Relaxed structures from a DFT study of Cu substituting for Sc at the coincidence interface of Al3Sc(111) with Ti-terminated TiN(111)

They can include metastable forms and reference structures, such as a clean host or a free molecule. Learned potentials proposed many of the starting structures, and made any amorphous part.

A periodic cell (Al54CuN36Sc17Ti48), relaxed in r2SCAN with the first 36 atoms held:
156
Lattice="8.6688 5.0049 0 -8.6688 5.0049 0 0 0 23.9776" pbc="T T T"
N -1.446 0.846 19.349
N 1.444 0.838 19.344
N -2.883 3.336 19.349
N -0.008 3.336 19.349
N 2.896 3.336 19.349
N 5.771 3.336 19.349
N -1.446 5.843 19.344
N 4.334 5.843 19.344
N -4.335 5.851 19.349
N 1.444 5.851 19.349
N 0.007 8.341 19.349
N 2.882 8.341 19.349
Ti 0.006 0.008 20.512
Ti 1.444 2.498 20.512
Ti -5.787 5.013 20.512
Ti -2.884 5.012 20.512
Ti -0.008 5.012 20.512
Ti 2.896 5.012 20.512
Ti 5.772 5.012 20.512
Ti -1.446 7.503 20.512
Ti 4.334 7.503 20.512
Ti -1.446 2.506 20.576
Ti 4.334 2.506 20.576
Ti 1.444 7.511 20.576
Al 0.046 1.645 22.808
Al 2.842 1.645 22.808
Al -7.225 4.228 22.808
Al -1.446 4.228 22.808
Al 4.334 4.228 22.808
Al -2.844 6.65 22.808
Al -0.047 6.65 22.808
Al 5.732 6.65 22.808
Al 2.936 6.65 22.808
Sc -4.335 4.174 23
Sc 1.444 4.174 23
Sc 7.223 4.174 23
Al 0.016 0.014 1.312
Sc -1.445 2.506 1.291
Al 1.444 2.485 1.311
Sc 4.335 2.505 1.29
Al -5.796 5.019 1.313
Al -2.874 5.02 1.308
Al -0.016 5.018 1.31
Al 2.906 5.019 1.309
Al 5.764 5.019 1.31
Al -1.444 7.49 1.308
Sc 1.445 7.51 1.29
Al 4.333 7.489 1.308
Al -1.446 0.843 3.69
Sc 1.443 0.839 3.695
Al -5.785 3.339 3.691
Al -2.888 3.34 3.683
Al -0.005 3.34 3.69
Al 2.892 3.34 3.69
Al 5.775 3.34 3.684
Al -4.336 5.848 3.69
Sc -1.447 5.843 3.672
Al 1.444 5.849 3.683
Sc 4.334 5.844 3.672
Al 0.003 8.344 3.69
Al -2.888 1.679 6.047
Al -1.448 4.171 6.047
Al 4.334 4.172 6.048
Al -2.896 6.684 6.047
Al 0.005 6.681 6.046
Al 2.88 6.681 6.046
Al -0.002 1.675 6.082
Al 2.888 1.675 6.081
Al -7.226 4.176 6.081
Sc -4.346 4.183 6.082
Sc 1.442 4.166 6.081
Sc 7.231 4.184 6.083
Al -4.361 2.55 8.44
Sc -1.496 2.537 8.413
Sc 4.379 2.537 8.413
Al -2.937 5.013 8.439
Al 0.017 4.972 8.438
Al 2.867 4.972 8.44
Al 5.82 5.014 8.439
Sc 1.441 7.463 8.414
Al -1.423 7.555 8.44
Al 0.03 0.027 8.555
Al 1.442 2.473 8.555
Al -5.816 5.032 8.554
Sc -1.447 5.846 10.69
Sc 4.332 5.846 10.69
Cu 1.441 0.836 10.809
Al -1.379 0.829 10.883
Al 0.044 3.292 10.883
Al 2.841 3.292 10.883
Al -5.803 3.408 10.884
Al -2.967 3.386 10.871
Al 5.852 3.387 10.872
Al -4.405 5.834 10.882
Al 1.442 5.76 10.872
Al 0.019 8.412 10.884
Ti -1.472 2.523 13.115
Ti 4.358 2.523 13.115
Ti 1.443 7.484 13.116
Ti 0.013 0.014 13.162
Ti -4.349 2.518 13.155
Ti 1.444 2.49 13.161
Ti -5.795 5.019 13.161
Ti -2.907 5.017 13.155
Ti 0.001 4.993 13.155
Ti 2.886 4.993 13.155
Ti 5.794 5.017 13.155
Ti -1.432 7.523 13.155
N -2.892 1.68 14.33
N -0.015 1.681 14.32
N 2.902 1.681 14.32
N -4.347 4.182 14.321
N -1.453 4.173 14.329
N 1.444 4.163 14.32
N 4.34 4.173 14.329
N 7.234 4.182 14.321
N -2.89 6.685 14.33
N 0.004 6.674 14.329
N 2.883 6.674 14.33
N 1.444 9.165 14.319
Ti -1.441 0.84 15.556
Ti 1.444 0.838 15.556
Ti -5.783 3.344 15.556
Ti -2.898 3.345 15.558
Ti 0 3.336 15.555
Ti 2.887 3.336 15.556
Ti 5.786 3.345 15.558
Ti -4.339 5.845 15.556
Ti -1.446 5.843 15.554
Ti 1.444 5.835 15.558
Ti 4.333 5.843 15.554
Ti 0.002 8.349 15.557
N -0.001 0.005 16.836
N -4.337 2.507 16.837
N -1.449 2.509 16.838
N 1.444 2.506 16.836
N 4.337 2.509 16.838
N -5.781 5.009 16.836
N -2.892 5.011 16.837
N -0.002 5.007 16.837
N 2.889 5.007 16.837
N 5.78 5.011 16.837
N -1.444 7.512 16.837
N 1.444 7.508 16.838
Ti -2.893 1.671 18.115
Ti 0 1.672 18.116
Ti 2.887 1.672 18.116
Ti -7.225 4.176 18.116
Ti -4.336 4.175 18.119
Ti -1.446 4.178 18.115
Ti 1.444 4.176 18.119
Ti 4.333 4.177 18.116
Ti 7.223 4.175 18.119
Ti -2.888 6.676 18.114
Ti -0.003 6.676 18.115
Ti 2.891 6.677 18.115

A periodic cell (Al54CuN36Sc17Ti48), relaxed in r2SCAN with the first 36 atoms held:
156
Lattice="8.6688 5.0049 0 -8.6688 5.0049 0 0 0 23.9776" pbc="T T T"
N -1.446 0.846 19.349
N 1.444 0.838 19.344
N -2.883 3.336 19.349
N -0.008 3.336 19.349
N 2.896 3.336 19.349
N 5.771 3.336 19.349
N -1.446 5.843 19.344
N 4.334 5.843 19.344
N -4.335 5.851 19.349
N 1.444 5.851 19.349
N 0.007 8.341 19.349
N 2.882 8.341 19.349
Ti 0.006 0.008 20.512
Ti 1.444 2.498 20.512
Ti -5.787 5.013 20.512
Ti -2.884 5.012 20.512
Ti -0.008 5.012 20.512
Ti 2.896 5.012 20.512
Ti 5.772 5.012 20.512
Ti -1.446 7.503 20.512
Ti 4.334 7.503 20.512
Ti -1.446 2.506 20.576
Ti 4.334 2.506 20.576
Ti 1.444 7.511 20.576
Al 0.046 1.645 22.808
Al 2.842 1.645 22.808
Al -7.225 4.228 22.808
Al -1.446 4.228 22.808
Al 4.334 4.228 22.808
Al -2.844 6.65 22.808
Al -0.047 6.65 22.808
Al 5.732 6.65 22.808
Al 2.936 6.65 22.808
Sc -4.335 4.174 23
Sc 1.444 4.174 23
Sc 7.223 4.174 23
Al 0.018 0.015 1.299
Sc -1.444 2.506 1.3
Al 1.445 2.483 1.298
Sc 4.335 2.505 1.282
Al -5.796 5.019 1.296
Al -2.871 5.019 1.298
Al -0.017 5.019 1.299
Al 2.908 5.02 1.295
Al 5.762 5.019 1.299
Al -1.445 7.487 1.294
Sc 1.446 7.51 1.283
Al 4.335 7.487 1.298
Sc 1.449 0.836 3.648
Sc -1.445 5.848 3.646
Sc 4.33 5.841 3.647
Al -1.445 0.841 3.68
Al -2.888 3.341 3.681
Al -0.002 3.34 3.682
Al 2.894 3.336 3.671
Al 5.772 3.341 3.671
Al -4.332 5.85 3.67
Al 1.441 5.851 3.671
Al 0.007 8.345 3.671
Al 2.884 8.341 3.672
Al 2.882 1.684 6.035
Sc -4.363 4.192 6.038
Sc 1.47 4.192 6.04
Al 4.346 4.178 6.036
Al -2.896 6.667 6.035
Al 0.006 6.667 6.036
Al 2.895 6.69 6.036
Sc -1.447 9.152 6.039
Al 1.431 9.181 6.035
Al -2.847 1.701 6.069
Al -0.046 1.7 6.07
Al -1.446 4.127 6.066
Al -0.064 0.085 8.388
Al -4.236 2.529 8.392
Al 1.342 2.529 8.392
Sc 4.331 2.511 8.418
Al -2.855 4.917 8.39
Al -0.039 4.918 8.39
Al -5.746 4.991 8.411
Al 2.854 4.991 8.411
Al 5.841 5.089 8.388
Sc 1.444 7.517 8.419
Al -1.446 7.559 8.413
Cu -1.454 2.502 9.087
Sc -7.194 5.827 10.674
Sc 4.304 5.828 10.674
Sc -1.447 5.88 10.674
Al -5.728 3.368 10.857
Al -2.955 3.379 10.916
Al 0.059 3.377 10.915
Al 2.834 3.368 10.856
Al 5.826 3.375 10.858
Al -4.332 5.789 10.856
Al 1.439 5.788 10.855
Al 7.223 5.773 10.918
Al -0.05 8.38 10.856
Ti -1.447 2.508 13.116
Ti 4.333 2.508 13.091
Ti 1.443 7.513 13.09
Ti -0.003 0.003 13.173
Ti -4.338 2.51 13.173
Ti 1.445 2.51 13.172
Ti -5.766 5.002 13.162
Ti -2.894 5.011 13.172
Ti 0.002 5.011 13.172
Ti 2.874 5.002 13.161
Ti 5.779 5.008 13.173
Ti -1.446 7.529 13.163
N -2.885 1.677 14.335
N -0.008 1.677 14.335
N 2.898 1.676 14.329
N -4.332 4.174 14.337
N -1.446 4.169 14.334
N 1.44 4.174 14.337
N 4.33 4.166 14.329
N 7.223 4.181 14.338
N -2.898 6.686 14.33
N 0.006 6.686 14.329
N 2.878 6.681 14.33
N 1.446 9.171 14.329
Ti -1.446 0.837 15.566
Ti 1.444 0.838 15.56
Ti -5.779 3.343 15.561
Ti -2.892 3.342 15.566
Ti 0.001 3.342 15.566
Ti 2.887 3.343 15.561
Ti 5.78 3.341 15.561
Ti -4.336 5.842 15.561
Ti -1.446 5.843 15.56
Ti 1.445 5.842 15.561
Ti 4.334 5.843 15.56
Ti -0.003 8.345 15.562
N 0 0.004 16.84
N -4.337 2.506 16.84
N -1.446 2.507 16.843
N 1.445 2.506 16.84
N 4.333 2.507 16.84
N -5.78 5.009 16.839
N -2.891 5.011 16.84
N -0.001 5.011 16.84
N 2.888 5.009 16.839
N 5.777 5.009 16.841
N -1.446 7.513 16.839
N 1.444 7.512 16.84
Ti -2.893 1.671 18.118
Ti 0.001 1.672 18.118
Ti 2.887 1.671 18.117
Ti -7.224 4.177 18.117
Ti -4.335 4.175 18.12
Ti -1.446 4.178 18.119
Ti 1.443 4.175 18.12
Ti 4.332 4.177 18.117
Ti 7.223 4.176 18.12
Ti -2.888 6.677 18.116
Ti -0.004 6.677 18.117
Ti 2.89 6.676 18.116

A slab (Al54CuN36Sc17Ti48, net moment 7.5 μB), relaxed in r2SCAN with the first 36 atoms held:
156
Lattice="8.6688 5.0049 0 -8.6688 5.0049 0 0 0 34.71" pbc="T T F"
N -1.446 0.846 12.681
N 1.444 0.838 12.676
N -2.883 3.336 12.681
N -0.008 3.336 12.681
N 2.896 3.336 12.681
N 5.771 3.336 12.681
N -1.446 5.843 12.676
N 4.333 5.843 12.676
N -4.336 5.851 12.681
N 1.444 5.851 12.681
N 0.006 8.341 12.681
N 2.881 8.341 12.681
Ti 0.006 0.007 13.844
Ti 1.444 2.498 13.844
Ti -5.787 5.012 13.844
Ti -2.884 5.012 13.844
Ti -0.008 5.012 13.844
Ti 2.895 5.012 13.844
Ti 5.772 5.012 13.844
Ti -1.446 7.503 13.844
Ti 4.333 7.503 13.844
Ti -1.446 2.506 13.908
Ti 4.334 2.506 13.908
Ti 1.444 7.511 13.908
Al 0.046 1.645 16.14
Al 2.842 1.645 16.14
Al -7.225 4.228 16.14
Al -1.446 4.228 16.14
Al 4.334 4.228 16.14
Al -2.844 6.65 16.14
Al -0.048 6.65 16.14
Al 5.732 6.65 16.14
Al 2.935 6.65 16.14
Sc -4.336 4.174 16.332
Sc 1.444 4.174 16.332
Sc 7.223 4.174 16.332
Ti 0 0.002 6.499
Ti -4.335 2.505 6.499
Ti -1.445 2.505 6.501
Ti 1.445 2.505 6.499
Ti 4.334 2.505 6.501
Ti -5.78 5.007 6.499
Ti -2.89 5.007 6.499
Ti 0 5.007 6.499
Ti 2.889 5.007 6.499
Ti 5.779 5.007 6.499
Ti -1.445 7.51 6.499
Ti 1.445 7.51 6.501
N -2.89 1.672 7.663
N -0.001 1.671 7.663
N 2.889 1.672 7.663
N -7.225 4.174 7.663
N -4.335 4.174 7.662
N -1.446 4.174 7.663
N 1.444 4.174 7.662
N 4.334 4.174 7.662
N 7.223 4.174 7.662
N -2.89 6.676 7.663
N -0.001 6.677 7.663
N 2.889 6.676 7.663
Ti -1.446 0.837 8.893
Ti 1.444 0.837 8.891
Ti -5.78 3.34 8.893
Ti -2.891 3.34 8.894
Ti 0 3.34 8.893
Ti 2.888 3.34 8.893
Ti 5.779 3.34 8.893
Ti -4.335 5.842 8.893
Ti -1.446 5.842 8.891
Ti 1.444 5.842 8.893
Ti 4.334 5.842 8.891
Ti -0.001 8.345 8.894
N -0.002 0.003 10.173
N -4.335 2.507 10.173
N -1.446 2.506 10.175
N 1.444 2.507 10.173
N 4.334 2.506 10.175
N -5.779 5.008 10.173
N -2.891 5.008 10.173
N 0 5.008 10.173
N 2.888 5.008 10.173
N 5.779 5.008 10.173
N -1.446 7.512 10.173
N 1.444 7.511 10.175
Ti -2.892 1.671 11.452
Ti 0 1.671 11.452
Ti 2.887 1.671 11.452
Ti -7.225 4.176 11.452
Ti -4.336 4.175 11.453
Ti -1.446 4.176 11.451
Ti 1.444 4.175 11.453
Ti 4.333 4.176 11.452
Ti 7.223 4.175 11.453
Ti -2.889 6.676 11.451
Ti -0.002 6.676 11.452
Ti 2.89 6.676 11.451
Al 0.016 0.016 18.611
Sc -1.446 2.508 18.59
Al 1.443 2.486 18.61
Sc 4.333 2.507 18.591
Al -5.798 5.021 18.611
Al -2.872 5.022 18.608
Al -0.018 5.021 18.611
Al 2.906 5.022 18.61
Al 5.761 5.02 18.611
Al -1.446 7.489 18.609
Sc 1.443 7.512 18.59
Al 4.333 7.489 18.608
Al -1.448 0.844 20.982
Sc 1.441 0.841 20.978
Al -5.785 3.342 20.983
Al -2.889 3.342 20.978
Al -0.004 3.344 20.982
Al 2.889 3.345 20.981
Al 5.773 3.344 20.982
Sc -1.447 5.848 20.967
Sc 4.333 5.848 20.967
Al -4.336 5.852 20.982
Al 1.443 5.852 20.979
Al -0.003 8.349 20.983
Al -2.891 1.675 23.339
Al -1.446 4.184 23.34
Al 4.331 4.182 23.34
Al -2.893 6.684 23.342
Al -0.005 6.688 23.339
Al 2.888 6.685 23.337
Al -0.002 1.679 23.357
Al 2.888 1.679 23.35
Al -7.227 4.182 23.357
Sc -4.339 4.184 23.35
Sc 1.441 4.179 23.354
Sc 7.228 4.188 23.363
Sc -1.491 2.535 25.665
Sc 4.357 2.535 25.669
Al -4.361 2.553 25.745
Al -2.935 5.013 25.747
Al 0.012 4.986 25.748
Al 2.86 4.986 25.747
Sc 1.436 7.477 25.666
Al 1.432 2.528 25.772
Al -5.777 5.003 25.764
Al 5.807 5.011 25.75
Al -1.44 7.558 25.752
Al 0.014 0.025 25.851
Cu 1.754 1.015 27.81
Sc -1.461 5.842 28.036
Sc 4.306 5.859 28.033
Al 0.039 3.329 28.118
Al -5.785 3.414 28.113
Al 7.203 5.802 28.11
Al -0.059 8.375 28.115
Al -2.941 3.366 28.188
Al 2.85 3.373 28.156
Al 5.789 3.368 28.207
Al -4.336 5.818 28.158
Al 1.423 5.814 28.189

A slab (Al54CuN36Sc17Ti48, net moment 7.5 μB), relaxed in r2SCAN with the first 36 atoms held:
156
Lattice="8.6688 5.0049 0 -8.6688 5.0049 0 0 0 34.71" pbc="T T F"
N -1.446 0.846 12.681
N 1.444 0.838 12.676
N -2.883 3.336 12.681
N -0.008 3.336 12.681
N 2.896 3.336 12.681
N 5.771 3.336 12.681
N -1.446 5.843 12.676
N 4.333 5.843 12.676
N -4.336 5.851 12.681
N 1.444 5.851 12.681
N 0.006 8.341 12.681
N 2.881 8.341 12.681
Ti 0.006 0.007 13.844
Ti 1.444 2.498 13.844
Ti -5.787 5.012 13.844
Ti -2.884 5.012 13.844
Ti -0.008 5.012 13.844
Ti 2.895 5.012 13.844
Ti 5.772 5.012 13.844
Ti -1.446 7.503 13.844
Ti 4.333 7.503 13.844
Ti -1.446 2.506 13.908
Ti 4.334 2.506 13.908
Ti 1.444 7.511 13.908
Al 0.046 1.645 16.14
Al 2.842 1.645 16.14
Al -7.225 4.228 16.14
Al -1.446 4.228 16.14
Al 4.334 4.228 16.14
Al -2.844 6.65 16.14
Al -0.048 6.65 16.14
Al 5.732 6.65 16.14
Al 2.935 6.65 16.14
Sc -4.336 4.174 16.332
Sc 1.444 4.174 16.332
Sc 7.223 4.174 16.332
Ti 0 0.002 6.499
Ti -4.335 2.505 6.499
Ti -1.445 2.505 6.501
Ti 1.445 2.505 6.499
Ti 4.334 2.505 6.501
Ti -5.78 5.007 6.499
Ti -2.89 5.007 6.499
Ti 0 5.007 6.499
Ti 2.889 5.007 6.499
Ti 5.779 5.007 6.499
Ti -1.445 7.51 6.499
Ti 1.445 7.51 6.501
N -2.89 1.672 7.663
N -0.001 1.671 7.663
N 2.889 1.672 7.663
N -7.225 4.174 7.663
N -4.335 4.174 7.662
N -1.446 4.174 7.663
N 1.444 4.174 7.662
N 4.334 4.174 7.663
N 7.223 4.174 7.662
N -2.89 6.676 7.663
N -0.001 6.677 7.663
N 2.889 6.676 7.663
Ti -1.446 0.837 8.893
Ti 1.444 0.837 8.891
Ti -5.78 3.34 8.893
Ti -2.891 3.34 8.893
Ti 0 3.34 8.893
Ti 2.888 3.34 8.893
Ti 5.779 3.34 8.893
Ti -4.335 5.842 8.893
Ti -1.446 5.842 8.891
Ti 1.444 5.842 8.893
Ti 4.334 5.842 8.891
Ti -0.001 8.345 8.893
N -0.002 0.003 10.173
N -4.335 2.507 10.173
N -1.446 2.506 10.175
N 1.444 2.507 10.173
N 4.334 2.506 10.175
N -5.779 5.008 10.173
N -2.891 5.008 10.173
N 0 5.008 10.173
N 2.888 5.008 10.173
N 5.779 5.008 10.173
N -1.446 7.512 10.173
N 1.444 7.511 10.175
Ti -2.892 1.671 11.452
Ti 0 1.671 11.452
Ti 2.887 1.671 11.452
Ti -7.225 4.176 11.452
Ti -4.336 4.175 11.453
Ti -1.446 4.176 11.452
Ti 1.444 4.175 11.453
Ti 4.333 4.176 11.452
Ti 7.223 4.175 11.453
Ti -2.889 6.676 11.452
Ti -0.002 6.676 11.452
Ti 2.89 6.676 11.451
Al 0.016 0.016 18.61
Sc -1.446 2.507 18.59
Al 1.443 2.485 18.61
Sc 4.333 2.506 18.59
Al -5.798 5.02 18.611
Al -2.873 5.021 18.609
Al -0.018 5.02 18.612
Al 2.905 5.021 18.611
Al 5.76 5.019 18.611
Al -1.446 7.488 18.608
Sc 1.443 7.512 18.59
Al 4.332 7.488 18.608
Al -1.448 0.844 20.981
Sc 1.442 0.842 20.977
Al -2.889 3.341 20.978
Al -0.002 3.344 20.983
Al 2.886 3.344 20.982
Al 5.771 3.342 20.979
Al -4.337 5.85 20.982
Sc -1.448 5.845 20.967
Al 1.442 5.849 20.982
Sc 4.332 5.845 20.967
Al -0.002 8.345 20.981
Al 2.883 8.344 20.982
Al -2.894 1.675 23.336
Al -7.229 4.177 23.35
Al -1.445 4.18 23.341
Al 4.326 4.18 23.34
Al -2.893 6.679 23.339
Al -0.003 6.682 23.34
Al 2.884 6.682 23.338
Al -0.003 1.675 23.357
Al 2.885 1.674 23.357
Sc -4.341 4.18 23.35
Sc 1.44 4.168 23.367
Sc 7.221 4.181 23.351
Sc -1.487 2.54 25.664
Sc 4.363 2.54 25.664
Al -4.356 2.552 25.743
Al -2.936 5.016 25.749
Al 5.812 5.017 25.745
Sc 1.438 7.486 25.669
Al -1.437 7.557 25.746
Al -5.768 5.014 25.762
Al 0.015 4.994 25.753
Al 2.859 4.99 25.753
Al 8.645 5.015 25.767
Al 1.44 2.487 25.856
Cu -7.225 5.464 27.803
Sc -1.465 5.874 28.037
Sc 4.339 5.873 28.032
Al -1.4 0.819 28.111
Al 0.027 3.395 28.115
Al 2.849 3.392 28.112
Al -4.396 5.824 28.114
Al -5.747 3.363 28.158
Al -2.927 3.387 28.189
Al 5.801 3.388 28.189
Al 1.438 5.835 28.209
Al -0.045 8.368 28.163

A slab (Al54CuN36Sc17Ti48, net moment 6.7 μB), relaxed in r2SCAN with the first 36 atoms held:
156
Lattice="8.6688 5.0049 0 -8.6688 5.0049 0 0 0 34.71" pbc="T T F"
N -1.446 0.846 12.681
N 1.444 0.838 12.676
N -2.883 3.336 12.681
N -0.008 3.336 12.681
N 2.896 3.336 12.681
N 5.771 3.336 12.681
N -1.446 5.843 12.676
N 4.333 5.843 12.676
N -4.336 5.851 12.681
N 1.444 5.851 12.681
N 0.006 8.341 12.681
N 2.881 8.341 12.681
Ti 0.006 0.007 13.844
Ti 1.444 2.498 13.844
Ti -5.787 5.012 13.844
Ti -2.884 5.012 13.844
Ti -0.008 5.012 13.844
Ti 2.895 5.012 13.844
Ti 5.772 5.012 13.844
Ti -1.446 7.503 13.844
Ti 4.333 7.503 13.844
Ti -1.446 2.506 13.908
Ti 4.334 2.506 13.908
Ti 1.444 7.511 13.908
Al 0.046 1.645 16.14
Al 2.842 1.645 16.14
Al -7.225 4.228 16.14
Al -1.446 4.228 16.14
Al 4.334 4.228 16.14
Al -2.844 6.65 16.14
Al -0.048 6.65 16.14
Al 5.732 6.65 16.14
Al 2.935 6.65 16.14
Sc -4.336 4.174 16.332
Sc 1.444 4.174 16.332
Sc 7.223 4.174 16.332
Cu 1.444 0.836 4.593
Ti -4.337 2.505 6.495
Ti -1.44 2.502 6.492
Ti 1.444 2.51 6.513
Ti 4.329 2.501 6.492
Ti -5.775 5.005 6.514
Ti -2.891 5.009 6.495
Ti -0.001 5.005 6.495
Ti 2.89 5.005 6.494
Ti 5.78 5.009 6.495
Ti 8.663 5.005 6.514
Ti -1.443 7.51 6.494
Ti 1.444 7.516 6.492
N -2.889 1.674 7.659
N -0.002 1.672 7.664
N 2.89 1.672 7.663
N -7.225 4.172 7.663
N -4.326 4.168 7.666
N -1.447 4.172 7.659
N 1.444 4.185 7.666
N 4.335 4.172 7.659
N 7.213 4.168 7.666
N -2.891 6.679 7.659
N 0.002 6.676 7.659
N 2.886 6.676 7.659
Ti -1.446 0.835 8.895
Ti 1.444 0.837 8.897
Ti -5.778 3.34 8.895
Ti -2.891 3.34 8.891
Ti 0.001 3.341 8.895
Ti 2.887 3.341 8.895
Ti 5.779 3.34 8.891
Ti -4.335 5.84 8.895
Ti -1.445 5.842 8.886
Ti 1.444 5.842 8.891
Ti 4.334 5.842 8.886
Ti -0.003 8.345 8.895
N -0.003 0.002 10.175
N -4.334 2.506 10.172
N -1.445 2.505 10.175
N 1.444 2.508 10.175
N 4.333 2.505 10.175
N -5.778 5.007 10.176
N -2.89 5.007 10.172
N 0 5.01 10.172
N 2.888 5.01 10.172
N 5.777 5.007 10.172
N -1.447 7.511 10.172
N 1.444 7.512 10.175
Ti -2.891 1.671 11.45
Ti 0.001 1.671 11.452
Ti 2.887 1.671 11.452
Ti -7.225 4.177 11.452
Ti -4.335 4.174 11.453
Ti -1.445 4.176 11.45
Ti 1.444 4.176 11.453
Ti 4.333 4.176 11.45
Ti 7.222 4.174 11.453
Ti -2.89 6.676 11.45
Ti -0.002 6.677 11.45
Ti 2.89 6.677 11.45
Al 0.017 0.017 18.611
Sc -1.446 2.507 18.591
Al 1.443 2.483 18.61
Sc 4.334 2.507 18.591
Al -5.798 5.02 18.612
Al -2.872 5.022 18.609
Al -0.019 5.021 18.611
Al 2.907 5.022 18.609
Al 5.76 5.02 18.611
Al -1.446 7.488 18.607
Sc 1.443 7.511 18.591
Al 4.332 7.488 18.608
Al -1.447 0.846 20.984
Sc 1.442 0.841 20.971
Al -5.786 3.342 20.985
Al -2.89 3.342 20.982
Al -0.005 3.341 20.984
Al 2.889 3.342 20.984
Al 5.773 3.343 20.983
Sc -1.448 5.846 20.966
Sc 4.332 5.846 20.965
Al -4.338 5.851 20.985
Al 1.442 5.851 20.982
Al -0.001 8.348 20.984
Al -2.889 1.675 23.336
Al -1.444 4.178 23.339
Al 4.326 4.179 23.338
Al -2.897 6.679 23.34
Al -0.005 6.688 23.338
Al 2.887 6.688 23.337
Al -0.001 1.676 23.352
Al 2.884 1.676 23.352
Al -7.228 4.183 23.353
Sc -4.344 4.185 23.36
Sc 1.44 4.174 23.363
Sc 7.225 4.184 23.361
Al -4.347 2.547 25.733
Sc -1.464 2.522 25.668
Sc 4.34 2.523 25.668
Al -2.926 5.008 25.737
Al 0.014 4.998 25.736
Al 2.862 4.997 25.735
Al 5.801 5.01 25.735
Sc 1.438 7.505 25.668
Al -1.446 7.551 25.734
Al -5.81 5.031 25.848
Al 0.018 0.026 25.853
Al 1.439 2.486 25.852
Sc -1.454 5.857 28.03
Sc 4.326 5.858 28.027
Al -5.701 3.361 28.088
Al 0.035 3.423 28.096
Al 2.838 3.425 28.092
Al -4.307 5.779 28.092
Al 7.177 5.78 28.091
Al -0.096 8.362 28.092
Al -2.894 3.351 28.198
Al 5.764 3.352 28.201
Al 1.437 5.863 28.198
